Relaxed structures from a DFT study of In on Ru's site at the prismatic ⟨a⟩ edge dislocation in Ru (P63/mmc)

They can include metastable forms and reference structures, such as a clean host or a free molecule. Learned potentials proposed many of the starting structures, and made any amorphous part.

The defect in the dipole's cell (InRu647), relaxed in PBEsol with the first 426 atoms held:
648
Lattice="36.5623 0 0 1.2785 27.9945 0 0 0 8.4954" pbc="T T T"
Ru 19.19 1.385 0.001
Ru 16.396 1.511 0.001
Ru 13.59 1.647 0.001
Ru 35.95 1.571 0.001
Ru 2.203 1.706 0.001
Ru 5.069 1.844 0.001
Ru 10.767 1.772 0.001
Ru 7.897 1.909 0.001
Ru 20.654 3.629 0.001
Ru 23.401 3.554 0.001
Ru 17.89 3.741 0.001
Ru 31.65 3.666 0.001
Ru 34.426 3.784 0.001
Ru 0.657 3.914 0.001
Ru 15.121 3.865 0.001
Ru 12.313 3.998 0.001
Ru 3.474 4.056 0.001
Ru 9.509 4.143 0.001
Ru 6.395 4.243 0.001
Ru 22.066 5.915 0.001
Ru 24.777 5.869 0.001
Ru 27.488 5.876 0.001
Ru 30.207 5.932 0.001
Ru 19.352 6 0.001
Ru 32.933 6.026 0.001
Ru 16.627 6.112 0.001
Ru 35.669 6.143 0.001
Ru 13.882 6.231 0.001
Ru 1.887 6.271 0.001
Ru 4.671 6.44 0
Ru 8.126 6.424 0.002
Ru 11.076 6.373 0.001
Ru 23.445 8.224 0.001
Ru 26.122 8.202 0.002
Ru 28.802 8.229 0.001
Ru 20.774 8.295 0.001
Ru 31.477 8.304 0.001
Ru 18.115 8.397 0.001
Ru 34.137 8.417 0.001
Ru 15.479 8.521 0.001
Ru 36.764 8.554 0.001
Ru 2.775 8.739 0.001
Ru 12.884 8.674 0.001
Ru 5.314 8.927 0
Ru 10.343 8.872 0.001
Ru 7.816 8.973 0
Ru 24.787 10.545 0.002
Ru 27.44 10.544 0.001
Ru 22.142 10.601 0.001
Ru 30.089 10.6 0.002
Ru 19.509 10.702 0.001
Ru 32.725 10.705 0.001
Ru 16.89 10.828 0.001
Ru 35.343 10.842 0.001
Ru 1.378 11.002 0.001
Ru 14.286 10.968 0.001
Ru 11.699 11.111 0
Ru 3.963 11.15 0
Ru 9.12 11.232 0
Ru 6.54 11.268 0
Ru 20.863 13.015 0.002
Ru 18.256 13.143 0.001
Ru 15.657 13.281 0.001
Ru 36.562 13.297 0.001
Ru 2.6 13.446 0.001
Ru 13.059 13.422 0.001
Ru 10.453 13.534 0
Ru 5.211 13.555 0
Ru 7.834 13.588 0
Ru 19.609 15.453 0.001
Ru 17.01 15.596 0.001
Ru 1.245 15.732 0.001
Ru 14.404 15.726 0.001
Ru 3.868 15.844 0.001
Ru 11.784 15.834 0.001
Ru 6.508 15.903 0
Ru 9.151 15.898 0
Ru 18.384 17.911 0.001
Ru 15.769 18.034 0.001
Ru 2.503 18.141 0.001
Ru 13.133 18.141 0.001
Ru 5.159 18.216 0.001
Ru 7.822 18.243 0
Ru 10.483 18.217 0.001
Ru 17.189 20.329 0.001
Ru 14.523 20.439 0.001
Ru 3.776 20.514 0.001
Ru 11.845 20.524 0.001
Ru 6.469 20.566 0.001
Ru 9.158 20.57 0.001
Ru 15.982 22.708 0.001
Ru 13.249 22.813 0.001
Ru 5.077 22.868 0.001
Ru 7.804 22.904 0.001
Ru 10.526 22.884 0.001
Ru 17.467 24.945 0.001
Ru 3.651 25.136 0.001
Ru 14.694 25.067 0.001
Ru 6.417 25.216 0.001
Ru 9.171 25.229 0.001
Ru 11.925 25.176 0.001
Ru 18.981 27.157 0.001
Ru 16.175 27.292 0.001
Ru 2.173 27.36 0.001
Ru 13.38 27.418 0.001
Ru 4.981 27.483 0.001
Ru 10.567 27.534 0.001
Ru 7.786 27.562 0.001
Ru 17.763 0.703 2.125
Ru 14.957 0.839 2.125
Ru 0.827 0.902 2.125
Ru 3.659 1.037 2.125
Ru 12.157 0.965 2.125
Ru 6.496 1.134 2.125
Ru 9.307 1.102 2.125
Ru 22.014 2.82 2.125
Ru 19.245 2.928 2.125
Ru 16.472 3.05 2.125
Ru 33.07 2.978 2.125
Ru 35.86 3.106 2.125
Ru 2.108 3.243 2.125
Ru 13.678 3.187 2.125
Ru 10.872 3.315 2.124
Ru 4.968 3.399 2.125
Ru 7.934 3.515 2.124
Ru 23.413 5.112 2.125
Ru 26.134 5.093 2.125
Ru 28.861 5.13 2.125
Ru 20.689 5.183 2.125
Ru 31.595 5.213 2.125
Ru 17.957 5.288 2.125
Ru 34.339 5.323 2.125
Ru 0.541 5.446 2.125
Ru 15.217 5.404 2.125
Ru 12.43 5.527 2.125
Ru 3.346 5.568 2.125
Ru 6.318 5.638 2.125
Ru 9.603 5.611 2.124
Ru 24.779 7.427 2.125
Ru 27.469 7.432 2.125
Ru 22.092 7.472 2.125
Ru 30.161 7.484 2.125
Ru 19.414 7.556 2.125
Ru 32.845 7.577 2.125
Ru 16.748 7.666 2.125
Ru 35.508 7.695 2.125
Ru 1.57 7.84 2.125
Ru 14.112 7.795 2.125
Ru 4.108 8.04 2.125
Ru 6.596 8.019 2.122
Ru 11.534 7.96 2.124
Ru 9.025 8.075 2.125
Ru 23.453 9.779 2.125
Ru 26.115 9.755 2.125
Ru 28.778 9.782 2.125
Ru 20.803 9.855 2.125
Ru 31.433 9.858 2.125
Ru 18.169 9.961 2.125
Ru 34.069 9.974 2.125
Ru 15.552 10.085 2.125
Ru 36.681 10.11 2.125
Ru 12.957 10.219 2.124
Ru 2.706 10.267 2.124
Ru 5.28 10.43 2.124
Ru 10.38 10.374 2.124
Ru 7.823 10.495 2.124
Ru 22.152 12.162 2.125
Ru 19.533 12.269 2.125
Ru 16.926 12.399 2.125
Ru 35.298 12.409 2.125
Ru 14.328 12.541 2.125
Ru 1.331 12.571 2.125
Ru 3.927 12.704 2.124
Ru 11.735 12.678 2.124
Ru 6.529 12.803 2.124
Ru 9.135 12.777 2.124
Ru 20.877 14.573 2.125
Ru 18.28 14.714 2.125
Ru 15.679 14.852 2.125
Ru 2.579 14.997 2.124
Ru 13.073 14.981 2.124
Ru 5.198 15.096 2.124
Ru 7.83 15.126 2.124
Ru 10.457 15.081 2.124
Ru 17.046 17.167 2.125
Ru 14.427 17.294 2.125
Ru 3.847 17.399 2.124
Ru 11.796 17.395 2.124
Ru 6.497 17.454 2.124
Ru 9.149 17.451 2.124
Ru 18.457 19.474 2.125
Ru 15.822 19.598 2.125
Ru 13.163 19.7 2.124
Ru 5.136 19.769 2.124
Ru 7.815 19.795 2.124
Ru 10.493 19.772 2.124
Ru 17.312 21.883 2.125
Ru 14.585 21.995 2.125
Ru 3.73 22.066 2.125
Ru 6.45 22.121 2.124
Ru 9.16 22.127 2.124
Ru 11.872 22.081 2.124
Ru 16.049 24.255 2.125
Ru 5.052 24.422 2.124
Ru 10.537 24.442 2.125
Ru 13.284 24.367 2.125
Ru 7.796 24.463 2.124
Ru 17.544 26.485 2.125
Ru 14.748 26.611 2.125
Ru 3.606 26.682 2.125
Ru 11.949 26.733 2.125
Ru 6.4 26.777 2.125
Ru 9.174 26.795 2.124
Ru 19.19 1.385 4.249
Ru 16.396 1.511 4.249
Ru 13.59 1.647 4.249
Ru 35.95 1.571 4.249
Ru 2.203 1.706 4.249
Ru 5.069 1.844 4.248
Ru 10.767 1.772 4.249
Ru 7.897 1.909 4.248
Ru 20.654 3.629 4.249
Ru 23.401 3.554 4.249
Ru 17.89 3.741 4.249
Ru 31.65 3.666 4.249
Ru 34.426 3.784 4.249
Ru 0.657 3.914 4.249
Ru 15.121 3.864 4.249
Ru 12.313 3.998 4.249
Ru 3.474 4.056 4.248
Ru 9.509 4.143 4.249
Ru 6.395 4.243 4.249
Ru 22.066 5.915 4.249
Ru 24.777 5.869 4.249
Ru 27.488 5.876 4.249
Ru 30.207 5.932 4.249
Ru 19.352 6 4.249
Ru 32.933 6.026 4.249
Ru 16.627 6.112 4.249
Ru 35.669 6.143 4.249
Ru 13.882 6.231 4.248
Ru 1.887 6.271 4.248
Ru 4.671 6.439 4.248
Ru 8.126 6.424 4.25
Ru 11.076 6.373 4.249
Ru 23.445 8.224 4.249
Ru 26.122 8.202 4.249
Ru 28.802 8.229 4.249
Ru 20.774 8.295 4.249
Ru 31.477 8.304 4.249
Ru 18.115 8.397 4.249
Ru 34.137 8.417 4.249
Ru 15.479 8.521 4.249
Ru 36.764 8.554 4.249
Ru 2.775 8.739 4.248
Ru 12.884 8.674 4.248
Ru 5.314 8.927 4.248
Ru 10.343 8.872 4.249
Ru 7.816 8.973 4.247
Ru 24.787 10.545 4.249
Ru 27.44 10.544 4.249
Ru 22.142 10.601 4.249
Ru 30.089 10.6 4.249
Ru 19.509 10.702 4.249
Ru 32.725 10.705 4.249
Ru 16.89 10.828 4.249
Ru 35.343 10.842 4.249
Ru 1.378 11.002 4.248
Ru 14.286 10.968 4.249
Ru 11.699 11.111 4.248
Ru 3.963 11.15 4.248
Ru 9.12 11.232 4.248
Ru 6.54 11.268 4.248
Ru 20.863 13.015 4.249
Ru 18.256 13.143 4.249
Ru 15.657 13.281 4.249
Ru 36.562 13.297 4.249
Ru 2.6 13.446 4.248
Ru 13.059 13.422 4.248
Ru 10.453 13.534 4.248
Ru 5.211 13.555 4.248
Ru 7.834 13.588 4.248
Ru 19.609 15.453 4.249
Ru 17.01 15.596 4.249
Ru 1.245 15.732 4.248
Ru 14.404 15.726 4.248
Ru 3.868 15.844 4.248
Ru 11.784 15.834 4.248
Ru 6.508 15.903 4.248
Ru 9.151 15.898 4.248
Ru 18.384 17.911 4.249
Ru 15.769 18.034 4.249
Ru 2.503 18.141 4.248
Ru 13.133 18.141 4.248
Ru 5.159 18.216 4.248
Ru 7.822 18.243 4.248
Ru 10.483 18.217 4.248
Ru 17.189 20.329 4.249
Ru 14.523 20.439 4.248
Ru 3.776 20.514 4.248
Ru 11.845 20.524 4.248
Ru 6.469 20.566 4.248
Ru 9.158 20.57 4.248
Ru 15.982 22.708 4.249
Ru 13.249 22.813 4.248
Ru 5.077 22.868 4.248
Ru 7.804 22.904 4.248
Ru 10.526 22.884 4.248
Ru 17.467 24.945 4.249
Ru 3.651 25.136 4.249
Ru 14.694 25.067 4.249
Ru 6.417 25.216 4.248
Ru 9.171 25.229 4.248
Ru 11.925 25.176 4.248
Ru 18.981 27.157 4.249
Ru 16.175 27.292 4.249
Ru 2.173 27.36 4.249
Ru 13.38 27.418 4.249
Ru 4.981 27.483 4.249
Ru 10.567 27.534 4.248
Ru 7.786 27.562 4.248
Ru 17.763 0.703 6.373
Ru 14.957 0.839 6.372
Ru 0.827 0.902 6.372
Ru 3.659 1.037 6.372
Ru 12.157 0.965 6.373
Ru 6.496 1.134 6.372
Ru 9.307 1.102 6.372
Ru 22.014 2.82 6.373
Ru 19.245 2.928 6.373
Ru 16.472 3.05 6.373
Ru 33.07 2.978 6.373
Ru 35.86 3.106 6.372
Ru 2.108 3.243 6.372
Ru 13.678 3.187 6.373
Ru 10.872 3.315 6.372
Ru 4.968 3.399 6.372
Ru 7.934 3.515 6.372
Ru 23.413 5.112 6.373
Ru 26.134 5.093 6.373
Ru 28.861 5.13 6.373
Ru 20.689 5.183 6.373
Ru 31.595 5.213 6.373
Ru 17.957 5.288 6.373
Ru 34.339 5.323 6.372
Ru 0.541 5.446 6.372
Ru 15.217 5.404 6.373
Ru 12.43 5.527 6.373
Ru 3.346 5.568 6.373
Ru 6.318 5.638 6.373
Ru 9.602 5.611 6.372
Ru 24.779 7.427 6.373
Ru 27.469 7.432 6.373
Ru 22.092 7.472 6.373
Ru 30.161 7.484 6.373
Ru 19.414 7.556 6.373
Ru 32.845 7.577 6.372
Ru 16.748 7.666 6.373
Ru 35.508 7.695 6.373
Ru 1.57 7.84 6.373
Ru 14.112 7.795 6.372
Ru 4.108 8.04 6.372
Ru 6.596 8.019 6.37
Ru 11.534 7.96 6.372
Ru 9.025 8.075 6.372
Ru 23.453 9.779 6.373
Ru 26.115 9.755 6.373
Ru 28.778 9.782 6.373
Ru 20.803 9.855 6.373
Ru 31.433 9.858 6.373
Ru 18.169 9.961 6.373
Ru 34.069 9.974 6.373
Ru 15.552 10.085 6.372
Ru 36.681 10.11 6.372
Ru 12.957 10.219 6.372
Ru 2.706 10.267 6.372
Ru 5.28 10.43 6.371
Ru 10.38 10.374 6.372
Ru 7.823 10.495 6.371
Ru 22.152 12.162 6.373
Ru 19.533 12.269 6.373
Ru 16.926 12.399 6.372
Ru 35.298 12.409 6.372
Ru 14.328 12.541 6.372
Ru 1.331 12.571 6.372
Ru 3.927 12.704 6.372
Ru 11.735 12.678 6.372
Ru 6.529 12.803 6.371
Ru 9.135 12.777 6.371
Ru 20.877 14.573 6.373
Ru 18.28 14.714 6.372
Ru 15.679 14.852 6.372
Ru 2.579 14.997 6.372
Ru 13.073 14.981 6.372
Ru 5.198 15.096 6.371
Ru 7.83 15.126 6.372
Ru 10.457 15.081 6.371
Ru 17.046 17.167 6.372
Ru 14.427 17.294 6.372
Ru 3.847 17.399 6.372
Ru 11.796 17.395 6.372
Ru 6.497 17.454 6.372
Ru 9.149 17.451 6.372
Ru 18.457 19.474 6.373
Ru 15.822 19.598 6.372
Ru 13.163 19.7 6.372
Ru 5.136 19.769 6.372
Ru 7.815 19.795 6.372
Ru 10.493 19.772 6.372
Ru 17.312 21.883 6.372
Ru 14.585 21.995 6.372
Ru 3.73 22.066 6.372
Ru 6.45 22.121 6.372
Ru 9.16 22.127 6.372
Ru 11.872 22.081 6.372
Ru 16.049 24.255 6.372
Ru 5.052 24.422 6.372
Ru 10.537 24.442 6.372
Ru 13.284 24.367 6.372
Ru 7.796 24.463 6.372
Ru 17.544 26.485 6.372
Ru 14.748 26.611 6.372
Ru 3.606 26.682 6.372
Ru 11.949 26.733 6.372
Ru 6.4 26.777 6.372
Ru 9.174 26.795 6.372
Ru 24.762 1.196 0.002
Ru 27.532 1.201 0.002
Ru 21.97 1.281 0.001
Ru 30.309 1.283 0.002
Ru 33.131 1.437 0.002
Ru 26.144 3.528 0.001
Ru 28.886 3.566 0.002
Ru 23.481 12.923 0.002
Ru 26.105 12.874 0.001
Ru 28.74 12.896 0.001
Ru 31.362 12.99 0.001
Ru 33.967 13.132 0.001
Ru 24.808 15.239 0.002
Ru 27.417 15.189 0.003
Ru 22.207 15.324 0.001
Ru 30.022 15.273 0.002
Ru 32.618 15.418 0.002
Ru 35.208 15.579 0.001
Ru 26.15 17.527 0.002
Ru 23.572 17.648 0.001
Ru 31.257 17.704 0.003
Ru 20.992 17.78 0.002
Ru 33.841 17.87 0
Ru 36.442 18.021 0.002
Ru 24.951 19.881 0.004
Ru 22.433 20.074 0.002
Ru 19.828 20.199 0.002
Ru 1.104 20.422 0.002
Ru 24.24 22.381 -0.001
Ru 21.437 22.479 0.002
Ru 18.705 22.591 0.001
Ru 36.179 22.675 0.002
Ru 2.347 22.788 0.001
Ru 28.836 24.413 0.014
Ru 23.018 24.699 0.002
Ru 20.227 24.824 0
Ru 34.64 24.886 0.004
Ru 37.435 25.024 0
Ru 27.428 26.835 0.003
Ru 30.221 26.89 0.001
Ru 21.758 27.045 0.001
Ru 33.109 27.085 0.003
Ru 35.917 27.227 0.001
Ru 26.153 0.417 2.126
Ru 23.341 0.487 2.125
Ru 28.924 0.469 2.125
Ru 20.55 0.589 2.125
Ru 31.758 0.627 2.125
Ru 34.571 0.768 2.125
Ru 24.77 2.763 2.125
Ru 27.522 2.769 2.125
Ru 30.28 2.843 2.125
Ru 24.786 12.102 2.125
Ru 27.428 12.094 2.125
Ru 30.07 12.15 2.125
Ru 32.694 12.259 2.125
Ru 26.107 14.414 2.125
Ru 28.734 14.433 2.125
Ru 23.489 14.473 2.125
Ru 31.347 14.535 2.126
Ru 33.946 14.691 2.125
Ru 36.541 14.854 2.125
Ru 27.429 16.724 2.125
Ru 24.843 16.796 2.125
Ru 30.004 16.812 2.126
Ru 22.252 16.893 2.125
Ru 19.658 17.033 2.125
Ru 32.579 16.992 2.125
Ru 35.174 17.139 2.125
Ru 1.22 17.292 2.125
Ru 26.193 19.038 2.125
Ru 28.693 19.03 2.125
Ru 23.638 19.178 2.125
Ru 31.213 19.229 2.126
Ru 21.074 19.334 2.125
Ru 33.773 19.426 2.125
Ru 36.382 19.58 2.125
Ru 2.467 19.693 2.125
Ru 25.452 21.481 2.124
Ru 22.777 21.67 2.125
In 28.924 21.697 2.125
Ru 32.179 21.659 2.126
Ru 20.014 21.759 2.125
Ru 34.839 21.858 2.125
Ru 1.019 21.97 2.125
Ru 27.167 23.792 2.125
Ru 24.394 23.905 2.125
Ru 30.527 23.908 2.125
Ru 21.563 24.013 2.125
Ru 18.805 24.133 2.125
Ru 33.267 24.077 2.126
Ru 36.089 24.214 2.125
Ru 2.289 24.334 2.125
Ru 28.82 26.042 2.126
Ru 25.968 26.133 2.125
Ru 23.123 26.245 2.125
Ru 31.713 26.262 2.126
Ru 20.329 26.361 2.125
Ru 34.554 26.422 2.125
Ru 37.36 26.561 2.125
Ru 24.762 1.196 4.249
Ru 27.532 1.2 4.249
Ru 21.971 1.281 4.249
Ru 30.309 1.283 4.249
Ru 33.13 1.437 4.249
Ru 26.144 3.528 4.249
Ru 28.886 3.566 4.249
Ru 23.481 12.923 4.249
Ru 26.105 12.874 4.249
Ru 28.74 12.896 4.25
Ru 31.362 12.989 4.25
Ru 33.967 13.132 4.248
Ru 24.808 15.239 4.248
Ru 27.417 15.189 4.248
Ru 22.207 15.324 4.249
Ru 30.022 15.274 4.249
Ru 32.618 15.418 4.248
Ru 35.208 15.579 4.249
Ru 26.15 17.527 4.248
Ru 23.572 17.648 4.249
Ru 31.257 17.704 4.248
Ru 20.992 17.78 4.249
Ru 33.841 17.871 4.25
Ru 36.442 18.021 4.248
Ru 24.95 19.881 4.247
Ru 22.433 20.075 4.248
Ru 19.828 20.199 4.249
Ru 1.104 20.422 4.248
Ru 21.437 22.479 4.248
Ru 18.705 22.591 4.249
Ru 36.179 22.675 4.248
Ru 2.347 22.788 4.249
Ru 28.835 24.413 4.237
Ru 23.018 24.699 4.248
Ru 20.228 24.824 4.249
Ru 34.64 24.886 4.247
Ru 37.436 25.024 4.25
Ru 27.428 26.835 4.248
Ru 30.22 26.89 4.25
Ru 21.758 27.045 4.249
Ru 33.109 27.085 4.247
Ru 35.917 27.227 4.25
Ru 28.694 17.527 4.254
Ru 27.433 19.987 4.258
Ru 29.89 19.968 4.302
Ru 32.417 20.134 4.255
Ru 35.017 20.297 4.253
Ru 27.087 22.305 4.297
Ru 24.24 22.381 4.25
Ru 30.697 22.359 4.294
Ru 33.418 22.544 4.254
Ru 25.843 24.598 4.265
Ru 31.842 24.748 4.257
Ru 24.569 26.934 4.252
Ru 26.155 0.416 6.373
Ru 23.343 0.487 6.373
Ru 28.923 0.471 6.373
Ru 20.55 0.589 6.373
Ru 31.759 0.628 6.373
Ru 34.571 0.769 6.373
Ru 24.771 2.762 6.373
Ru 27.522 2.771 6.373
Ru 30.28 2.843 6.373
Ru 24.785 12.102 6.373
Ru 27.428 12.094 6.373
Ru 30.07 12.149 6.373
Ru 32.694 12.259 6.373
Ru 26.105 14.414 6.373
Ru 28.733 14.436 6.373
Ru 23.488 14.472 6.373
Ru 31.348 14.538 6.373
Ru 33.946 14.69 6.373
Ru 36.541 14.854 6.372
Ru 27.42 16.716 6.373
Ru 24.839 16.79 6.373
Ru 30.002 16.821 6.373
Ru 22.25 16.893 6.373
Ru 19.658 17.033 6.373
Ru 32.581 16.98 6.373
Ru 35.175 17.142 6.373
Ru 1.22 17.291 6.372
Ru 26.179 19.028 6.372
Ru 28.658 19.049 6.373
Ru 23.635 19.179 6.373
Ru 31.21 19.226 6.373
Ru 21.074 19.334 6.373
Ru 33.77 19.426 6.373
Ru 36.383 19.577 6.373
Ru 2.468 19.693 6.372
Ru 25.453 21.473 6.373
Ru 29.185 21.582 6.376
Ru 22.775 21.668 6.373
Ru 32.124 21.684 6.373
Ru 20.014 21.759 6.373
Ru 34.85 21.856 6.373
Ru 1.017 21.971 6.373
Ru 27.274 23.747 6.372
Ru 24.382 23.901 6.372
Ru 30.483 23.912 6.373
Ru 21.57 24.012 6.372
Ru 18.804 24.133 6.373
Ru 33.278 24.082 6.373
Ru 36.083 24.215 6.373
Ru 2.291 24.334 6.373
Ru 28.813 26.039 6.373
Ru 25.99 26.135 6.373
Ru 23.121 26.243 6.373
Ru 31.718 26.277 6.373
Ru 20.33 26.362 6.372
Ru 34.548 26.421 6.373
Ru 37.361 26.561 6.373
Ru 29.89 19.967 8.445
Ru 28.694 17.527 8.492
Ru 27.433 19.989 8.484
Ru 32.417 20.134 8.491
Ru 35.017 20.297 8.493
Ru 27.087 22.307 8.45
Ru 30.698 22.359 8.452
Ru 33.418 22.544 8.492
Ru 25.841 24.598 8.481
Ru 31.841 24.748 8.489
Ru 24.569 26.935 8.493
